Relaxed structures: F-43m BP(110) on F-43m BN(110)

2 cells of BP(110) on 3 of BN(110), with [001] along [1-1-2]; the film is strained by −2.3% and −2.3% in the plane and +0.9% along its normal. The learned potential PET-MAD placed the film on the substrate, for up to three pairs of terminations. DFT then relaxed up to 6 Å on each side of the interface, with the rest of the substrate held and the rest of the film rigid, and the same atoms of each slab alone.

The strained slab of F-43m BP(110) alone (28 B and 28 P atoms), relaxed in r2SCAN+rVV10:
56
Lattice="2.5531 3.6106 0 -5.1061 3.6106 0 0 0 34.56" pbc="T T F"
P 1.572 2.474 6.592
P -0.981 4.279 6.592
B -0.253 2.601 7.098
B -2.806 4.406 7.097
P -1.046 1.478 8.397
P -3.599 3.284 8.396
B 2.144 3.282 8.379
B -0.409 5.087 8.379
B -0.41 2.378 10.028
P 1.513 2.39 10.002
B -2.963 4.183 10.028
P -1.04 4.195 10.001
P -1.043 1.481 11.63
P -3.596 3.286 11.63
B 2.141 3.276 11.625
B -0.412 5.081 11.625
B -0.413 2.374 13.24
P 1.511 2.385 13.24
B -2.966 4.179 13.24
P -1.042 4.191 13.24
P -1.042 1.483 14.854
P -3.595 3.288 14.854
B 2.14 3.276 14.854
B -0.413 5.082 14.854
B -0.413 2.374 16.469
P 1.511 2.385 16.468
B -2.966 4.179 16.469
P -1.042 4.191 16.468
P -1.042 1.483 18.083
P -3.595 3.288 18.083
B 2.14 3.276 18.083
B -0.413 5.082 18.083
B -0.413 2.374 19.697
P 1.511 2.385 19.697
B -2.966 4.179 19.697
P -1.042 4.191 19.697
P -1.042 1.483 21.311
P -3.595 3.288 21.311
B 2.14 3.276 21.311
B -0.413 5.082 21.311
B -0.413 2.374 22.926
P 1.511 2.385 22.925
B -2.966 4.179 22.926
P -1.042 4.191 22.925
P -1.041 1.487 24.546
P -3.594 3.293 24.546
B 2.14 3.279 24.525
B -0.413 5.084 24.525
P 1.5 2.377 26.149
P -1.053 4.182 26.149
B -0.415 2.376 26.184
B -2.968 4.181 26.184
B 2.284 3.491 27.451
B -0.269 5.297 27.451
P -1.001 1.553 27.95
P -3.554 3.359 27.95
